Relaxed structures from a DFT study of these cases:
- Br in place of one Co atom 0.2 Å below the Al/Co-terminated CoAl(110) surface
- Br in place of one Co atom 2.1 Å below the Al/Co-terminated CoAl(110) surface
- Br in place of one Co atom 4.1 Å below the Al/Co-terminated CoAl(110) surface

They can include metastable forms, forms that only their symmetry keeps from distorting, and reference structures, such as a clean host or a free molecule. Many lattices were held, and may come from another functional. Learned potentials proposed many of the starting structures, and made any amorphous part.

A slab (36 Al, 1 Br and 35 Co atoms), relaxed in rev-vdW-DF2 with the first 24 atoms held:
72
Lattice="8.509 0 0 -2.8363 8.0223 0 0 0 23.5" pbc="T T F"
Al 0 0 5.5
Co 6.145 0.669 5.5
Al 3.782 1.337 5.5
Co 1.418 2.006 5.5
Al -0.945 2.674 5.5
Co 5.2 3.343 5.5
Al 2.836 4.011 5.5
Co 0.473 4.68 5.5
Al -1.891 5.348 5.5
Co 4.255 6.017 5.5
Al 1.891 6.685 5.5
Co -0.473 7.354 5.5
Co 4.255 0 7.506
Al 1.891 0.669 7.506
Co -0.473 1.337 7.506
Al 5.673 2.006 7.506
Co 3.309 2.674 7.506
Al 0.945 3.343 7.506
Co -1.418 4.011 7.506
Al 4.727 4.68 7.506
Co 2.364 5.348 7.506
Al 0 6.017 7.506
Co -2.364 6.685 7.506
Al 3.782 7.354 7.506
Al -0.001 0.001 9.509
Co 6.145 0.67 9.512
Al 3.78 1.336 9.501
Co 1.415 2.006 9.51
Al -0.947 2.677 9.512
Co 5.201 3.342 9.515
Al 2.836 4.011 9.502
Co 0.472 4.68 9.515
Al -1.889 5.344 9.51
Co 4.259 6.017 9.509
Al 1.892 6.686 9.502
Co -0.473 7.351 9.511
Co 4.254 0 11.504
Al 1.887 0.665 11.517
Co -0.475 1.347 11.517
Al 5.673 2.012 11.525
Co 3.302 2.671 11.497
Al 0.939 3.346 11.524
Co -1.419 4.012 11.543
Al 4.729 4.678 11.523
Co 2.372 5.351 11.5
Al 0.001 6.015 11.525
Co -2.36 6.674 11.508
Al 3.788 7.354 11.518
Co 6.158 0.683 13.498
Al 3.776 1.332 13.508
Co 1.406 2.007 13.502
Co 5.197 3.351 13.519
Al 2.827 4.005 13.507
Co 0.466 4.688 13.518
Co 4.265 6.009 13.517
Al 1.906 6.694 13.511
Co -0.481 7.342 13.514
Al -2.832 8.007 13.488
Al -0.956 2.711 13.608
Al 6.621 5.334 13.585
Co 4.256 0.007 15.428
Co -0.438 1.241 15.407
Co 3.367 2.675 15.428
Co 2.315 5.328 15.426
Co -2.382 6.741 15.488
Al 1.939 0.689 15.646
Al 5.702 1.974 15.585
Al 0.974 3.297 15.589
Al 4.655 4.682 15.599
Al 0.041 6.052 15.596
Al 3.732 7.326 15.643
Br 6.639 5.25 17.338

A slab (36 Al, 1 Br and 35 Co atoms), relaxed in rev-vdW-DF2 with the first 24 atoms held:
72
Lattice="8.509 0 0 -2.8363 8.0223 0 0 0 23.5" pbc="T T F"
Al 0 0 5.5
Co 6.145 0.669 5.5
Al 3.782 1.337 5.5
Co 1.418 2.006 5.5
Al -0.945 2.674 5.5
Co 5.2 3.343 5.5
Al 2.836 4.011 5.5
Co 0.473 4.68 5.5
Al -1.891 5.348 5.5
Co 4.255 6.017 5.5
Al 1.891 6.685 5.5
Co -0.473 7.354 5.5
Co 4.255 0 7.506
Al 1.891 0.669 7.506
Co -0.473 1.337 7.506
Al 5.673 2.006 7.506
Co 3.309 2.674 7.506
Al 0.945 3.343 7.506
Co -1.418 4.011 7.506
Al 4.727 4.68 7.506
Co 2.364 5.348 7.506
Al 0 6.017 7.506
Co -2.364 6.685 7.506
Al 3.782 7.354 7.506
Al 0 0 9.512
Co 6.145 0.67 9.512
Al 3.78 1.336 9.501
Co 1.412 2.005 9.507
Al -0.947 2.678 9.514
Co 5.2 3.342 9.515
Al 2.837 4.011 9.5
Co 0.472 4.68 9.514
Al -1.889 5.344 9.514
Co 4.261 6.018 9.507
Al 1.893 6.686 9.501
Co -0.473 7.352 9.511
Co 4.255 -0.001 11.505
Al 1.885 0.666 11.515
Co -0.476 1.348 11.521
Al 5.676 2.007 11.523
Co 3.297 2.67 11.494
Al 0.941 3.345 11.518
Al 4.733 4.681 11.521
Co 2.377 5.353 11.493
Al -0.001 6.013 11.521
Co -2.359 6.675 11.52
Al 3.79 7.357 11.518
Co -1.418 4.011 11.554
Al 0.002 0.001 13.514
Co 6.163 0.675 13.509
Al 3.781 1.337 13.506
Co 1.401 2.009 13.501
Co 5.199 3.343 13.492
Al 2.839 4.011 13.506
Co 0.481 4.681 13.493
Co 4.27 6.02 13.51
Al 1.892 6.685 13.507
Co -0.489 7.34 13.5
Al -0.954 2.709 13.635
Al -1.877 5.316 13.635
Co 4.266 0.006 15.419
Co 3.378 2.705 15.428
Co 2.314 5.321 15.424
Co -0.409 1.267 15.485
Co -2.355 6.78 15.484
Al 1.991 0.717 15.576
Al 5.699 1.995 15.586
Al 0.964 3.316 15.596
Al 4.727 4.71 15.583
Al -0.007 6.036 15.596
Al 3.693 7.307 15.609
Br 5.407 7.927 17.531

A slab (36 Al, 1 Br and 35 Co atoms), relaxed in rev-vdW-DF2 with the first 24 atoms held:
72
Lattice="8.509 0 0 -2.8363 8.0223 0 0 0 23.5" pbc="T T F"
Al 0 0 5.5
Co 6.145 0.669 5.5
Al 3.782 1.337 5.5
Co 1.418 2.006 5.5
Al -0.945 2.674 5.5
Co 5.2 3.343 5.5
Al 2.836 4.011 5.5
Co 0.473 4.68 5.5
Al -1.891 5.348 5.5
Co 4.255 6.017 5.5
Al 1.891 6.685 5.5
Co -0.473 7.354 5.5
Co 4.255 0 7.506
Al 1.891 0.669 7.506
Co -0.473 1.337 7.506
Al 5.673 2.006 7.506
Co 3.309 2.674 7.506
Al 0.945 3.343 7.506
Co -1.418 4.011 7.506
Al 4.727 4.68 7.506
Co 2.364 5.348 7.506
Al 0 6.017 7.506
Co -2.364 6.685 7.506
Al 3.782 7.354 7.506
Al 0.001 0.002 9.51
Co 6.147 0.665 9.527
Al 3.79 1.337 9.51
Co 1.419 2.003 9.512
Al 7.558 2.668 9.511
Co 5.2 3.341 9.511
Al 2.83 4.012 9.502
Co 0.456 4.671 9.497
Al -1.888 5.353 9.5
Co 4.252 6.024 9.522
Al 1.892 6.685 9.509
Co -0.456 7.363 9.497
Co 4.269 0.007 11.532
Al 1.899 0.669 11.52
Co 8.022 1.325 11.53
Al 5.668 2.024 11.549
Co 3.313 2.681 11.512
Al 0.922 3.327 11.511
Co 7.082 4.019 11.518
Al 4.722 4.699 11.501
Co 2.335 5.331 11.492
Al 0.019 6.027 11.503
Co -2.329 6.698 11.488
Al 3.789 7.327 11.582
Co 6.12 0.737 13.529
Co 1.381 1.956 13.52
Al 2.712 3.871 13.505
Co 0.525 4.678 13.519
Al -1.701 5.354 13.497
Co -0.481 7.371 13.52
Al 5.656 8.015 13.548
Al 3.771 1.351 13.555
Al -0.953 2.693 13.558
Co 5.174 3.41 13.568
Al 1.88 6.705 13.552
Br 4.401 5.602 14.309
Co 4.27 0.011 15.468
Co 8.013 1.316 15.466
Co 3.287 2.66 15.518
Co -1.427 4.035 15.503
Co 2.411 5.302 15.543
Co 6.144 6.612 15.547
Al 1.875 0.632 15.675
Al 5.665 2.027 15.667
Al 0.919 3.33 15.683
Al 0.044 6.014 15.679
Al 3.709 7.532 16.113
Al 4.782 4.441 16.551

A slab (36 Al, 1 Br and 35 Co atoms), relaxed in rev-vdW-DF2 with the first 24 atoms held:
72
Lattice="8.509 0 0 -2.8363 8.0223 0 0 0 23.5" pbc="T T F"
Al 0 0 5.5
Co 6.145 0.669 5.5
Al 3.782 1.337 5.5
Co 1.418 2.006 5.5
Al -0.945 2.674 5.5
Co 5.2 3.343 5.5
Al 2.836 4.011 5.5
Co 0.473 4.68 5.5
Al -1.891 5.348 5.5
Co 4.255 6.017 5.5
Al 1.891 6.685 5.5
Co -0.473 7.354 5.5
Co 4.255 0 7.506
Al 1.891 0.669 7.506
Co -0.473 1.337 7.506
Al 5.673 2.006 7.506
Co 3.309 2.674 7.506
Al 0.945 3.343 7.506
Co -1.418 4.011 7.506
Al 4.727 4.68 7.506
Co 2.364 5.348 7.506
Al 0 6.017 7.506
Co -2.364 6.685 7.506
Al 3.782 7.354 7.506
Al 0.007 -0.001 9.501
Co 6.145 0.671 9.511
Al 3.787 1.343 9.511
Co 1.418 2.008 9.512
Al 7.556 2.674 9.51
Co 5.199 3.345 9.527
Al 2.835 4.01 9.51
Co 0.456 4.67 9.497
Al 6.617 5.348 9.51
Co 4.257 6.01 9.523
Al 1.888 6.681 9.5
Co -0.456 7.362 9.496
Al 1.914 0.684 11.511
Co 8.032 1.33 11.512
Co 3.323 2.686 11.53
Al 0.936 3.341 11.519
Co 7.076 4.005 11.533
Co 2.328 5.336 11.488
Al -0.019 6.007 11.503
Co -2.335 6.703 11.491
Al 3.786 7.336 11.499
Co 1.428 8.015 11.519
Al 5.677 1.988 11.551
Al 4.72 4.705 11.58
Al 0.123 0.14 13.508
Co 1.454 2.054 13.52
Co 5.224 3.276 13.532
Al 2.85 4.014 13.546
Co 0.482 4.661 13.519
Al 1.702 6.681 13.5
Co -0.525 7.357 13.518
Co 6.171 0.599 13.569
Al 3.79 1.318 13.559
Al -0.936 2.659 13.557
Al -1.875 5.329 13.551
Br 4.114 6.416 14.293
Co -0.453 1.349 15.518
Co 3.333 2.697 15.467
Co 7.071 4 15.468
Co 2.368 5.423 15.546
Co 6.096 6.729 15.543
Co 1.427 7.999 15.504
Al 1.917 0.681 15.683
Al 5.679 1.984 15.672
Al 0.959 3.381 15.674
Al -0.043 6.019 15.678
Al 4.795 4.507 16.119
Al 3.727 7.582 16.538

A slab (36 Al, 1 Br and 35 Co atoms), relaxed in rev-vdW-DF2 with the first 24 atoms held:
72
Lattice="8.509 0 0 -2.8363 8.0223 0 0 0 23.5" pbc="T T F"
Al 0 0 5.5
Co 6.145 0.669 5.5
Al 3.782 1.337 5.5
Co 1.418 2.006 5.5
Al -0.945 2.674 5.5
Co 5.2 3.343 5.5
Al 2.836 4.011 5.5
Co 0.473 4.68 5.5
Al -1.891 5.348 5.5
Co 4.255 6.017 5.5
Al 1.891 6.685 5.5
Co -0.473 7.354 5.5
Co 4.255 0 7.506
Al 1.891 0.669 7.506
Co -0.473 1.337 7.506
Al 5.673 2.006 7.506
Co 3.309 2.674 7.506
Al 0.945 3.343 7.506
Co -1.418 4.011 7.506
Al 4.727 4.68 7.506
Co 2.364 5.348 7.506
Al 0 6.017 7.506
Co -2.364 6.685 7.506
Al 3.782 7.354 7.506
Al 0.001 0.001 9.503
Co 6.147 0.665 9.52
Al 3.786 1.338 9.51
Co 1.417 2.004 9.515
Al 7.561 2.671 9.513
Co 5.199 3.349 9.516
Al 2.833 4.011 9.499
Co 0.46 4.674 9.503
Al -1.889 5.349 9.5
Co 4.254 6.017 9.525
Al 1.89 6.685 9.5
Co -0.46 7.36 9.5
Al 1.897 0.663 11.523
Co 8.032 1.317 11.525
Al 5.672 2.014 11.516
Co 3.308 2.688 11.505
Al 0.937 3.339 11.524
Co -1.423 4.025 11.52
Co 2.336 5.342 11.482
Al -0.006 6.022 11.522
Co -2.344 6.691 11.48
Co 1.433 8.011 11.52
Al 4.717 4.715 11.557
Al 3.796 7.316 11.559
Co 6.154 0.692 13.49
Al 3.756 1.332 13.502
Co 1.403 1.997 13.499
Al -0.94 2.688 13.521
Co 5.216 3.322 13.488
Al 2.9 4.076 13.504
Co 0.487 4.702 13.515
Al 6.529 5.357 13.536
Al 1.941 6.675 13.527
Co -0.504 7.329 13.527
Al 5.647 7.952 13.533
Co 4.248 0.012 15.412
Co 3.282 2.713 15.386
Co -0.466 1.319 15.464
Al 5.592 2.042 15.527
Al 0.97 3.356 15.512
Co -1.4 4.035 15.477
Co 2.393 5.315 15.474
Co -2.341 6.643 15.518
Al 1.908 0.676 15.633
Al 0.051 6.028 15.623
Al 3.728 7.479 15.577
Br 4.436 5.406 16.838
Al 7.554 2.633 17.296

A slab (36 Al, 1 Br and 35 Co atoms), relaxed in rev-vdW-DF2 with the first 24 atoms held:
72
Lattice="8.509 0 0 -2.8363 8.0223 0 0 0 23.5" pbc="T T F"
Al 0 0 5.5
Co 6.145 0.669 5.5
Al 3.782 1.337 5.5
Co 1.418 2.006 5.5
Al -0.945 2.674 5.5
Co 5.2 3.343 5.5
Al 2.836 4.011 5.5
Co 0.473 4.68 5.5
Al -1.891 5.348 5.5
Co 4.255 6.017 5.5
Al 1.891 6.685 5.5
Co -0.473 7.354 5.5
Co 4.255 0 7.506
Al 1.891 0.669 7.506
Co -0.473 1.337 7.506
Al 5.673 2.006 7.506
Co 3.309 2.674 7.506
Al 0.945 3.343 7.506
Co -1.418 4.011 7.506
Al 4.727 4.68 7.506
Co 2.364 5.348 7.506
Al 0 6.017 7.506
Co -2.364 6.685 7.506
Al 3.782 7.354 7.506
Al 3.771 1.358 9.446
Co 6.176 0.684 9.499
Co 1.425 2.006 9.537
Al -0.933 2.684 9.507
Co 5.192 3.339 9.533
Al 2.84 4.003 9.544
Co 0.487 4.685 9.536
Al 6.612 5.343 9.509
Co 4.247 6.01 9.538
Al 1.901 6.666 9.487
Co -0.506 7.342 9.499
Al 5.667 8.019 9.501
Al 1.722 0.701 11.54
Co 7.979 1.349 11.543
Al 5.754 2.139 11.538
Co -1.403 4.03 11.542
Al -0.024 5.937 11.543
Co -2.321 6.669 11.543
Al 3.889 7.309 11.545
Co 3.315 2.64 11.595
Al 0.954 3.338 11.572
Al 4.727 4.673 11.572
Co 2.384 5.311 11.58
Br 4.218 0.124 11.866
Al 8.497 0.004 13.588
Co 6.115 0.675 13.58
Co 1.404 2.005 13.573
Al 7.557 2.677 13.592
Co 5.204 3.356 13.575
Al 2.838 4.009 13.649
Co 0.473 4.68 13.562
Al -1.877 5.365 13.588
Co 4.264 6.019 13.563
Co -0.456 7.383 13.584
Al 1.939 6.553 13.82
Al 3.728 1.493 13.909
Co 8.031 1.333 15.507
Co -1.421 4.019 15.496
Co -2.359 6.707 15.503
Co 1.425 8.009 15.618
Co 3.269 2.79 15.703
Co 2.391 5.276 15.662
Al 1.881 0.689 15.785
Al 5.677 2.026 15.783
Al 0.895 3.334 15.756
Al 4.773 4.716 15.757
Al -0.007 6.007 15.762
Al 3.792 7.345 15.762
